Relaxed surfaces of Lu2O3 (C2/m)

Miller indices refer to the conventional cell with roughly a = 13.6 Å, b = 3.4 Å, c = 8.3 Å, beta = 100.3°. A slab's termination, or an adsorbate's site, needn't be the most stable one. Unless it was free, the lattice is the bulk crystal's, which may come from another functional.

A (20-1) slab (12 Lu and 18 O atoms), relaxed in r2SCAN:
30
Lattice="3.3867 0 0 1.6934 9.8597 0 0 0 25.6775" pbc="T T F"
O 3.387 4.037 7.693
O 1.693 7.315 7.722
Lu 1.693 5.161 8.339
Lu 3.387 8.3 8.545
O 1.693 0.759 8.579
Lu 3.387 2.121 8.803
O 1.693 3.511 9.855
O 3.387 6.223 9.888
O 1.693 8.852 10.145
O 3.387 1.638 11.04
Lu 1.693 0.233 11.224
Lu 1.693 7.005 11.318
Lu 3.387 3.878 11.367
O 1.693 5.056 12.178
O 3.387 7.966 12.297
O 1.693 0.535 13.38
O 3.387 3.446 13.5
Lu 1.693 4.624 14.31
Lu 3.387 1.497 14.36
Lu 3.387 8.269 14.453
O 1.693 6.863 14.638
O 1.693 9.51 15.533
O 1.693 2.279 15.789
O 3.387 4.991 15.822
Lu 1.693 6.381 16.875
Lu 1.693 0.202 17.132
O 3.387 7.743 17.098
Lu 3.387 3.341 17.338
O 3.387 1.187 17.956
O 1.693 4.465 17.985

A (401) slab (24 Lu and 36 O atoms), relaxed in r2SCAN:
60
Lattice="3.3867 0 0 -1.6934 19.291 0 0 0 26.7697" pbc="T T F"
O 0 13.656 7.947
O 0 0.598 8.103
O 1.693 7.307 8.411
O 0 10.731 8.357
Lu 1.693 12.45 8.569
Lu 0 6.077 8.826
O 1.693 4.339 8.889
Lu 0 18.954 8.948
Lu 0 2.64 9.134
Lu 1.693 9.386 9.14
Lu 0 15.343 9.25
O 1.693 17.021 9.272
O 1.693 1.594 9.888
O 1.693 14.203 9.928
O 0 8.841 10.461
O 1.693 11.35 10.628
O 0 5.906 10.9
O 0 18.641 11.205
O 0 3.141 11.289
Lu 1.693 4.635 11.645
Lu 1.693 17.351 11.595
O 0 15.725 11.707
Lu 0 10.736 11.838
Lu 1.693 13.961 12.027
Lu 1.693 1.494 12.052
Lu 0 7.616 12.274
O 1.693 9.136 12.635
O 0 12.825 12.584
O 1.693 6.356 13.02
O 0 0.949 13.269
O 1.693 3.396 13.5
O 1.693 17.28 13.75
O 1.693 14.5 14.134
O 0 10.812 14.186
Lu 0 16.02 14.495
Lu 0 2.851 14.718
Lu 1.693 9.675 14.743
Lu 0 12.9 14.932
O 0 7.911 15.063
Lu 1.693 19.001 15.125
Lu 1.693 6.286 15.174
O 1.693 1.204 15.481
O 0 4.995 15.565
O 0 17.73 15.87
O 1.693 12.286 16.142
O 0 14.795 16.309
O 1.693 9.433 16.841
O 0 2.751 16.882
O 1.693 6.615 17.498
Lu 0 8.293 17.52
Lu 1.693 1.706 17.635
Lu 1.693 14.25 17.629
Lu 0 4.682 17.822
O 0 0.007 17.881
Lu 0 17.559 17.944
Lu 1.693 11.186 18.2
O 0 12.906 18.412
O 1.693 16.329 18.358
O 1.693 3.747 18.667
O 0 9.98 18.823
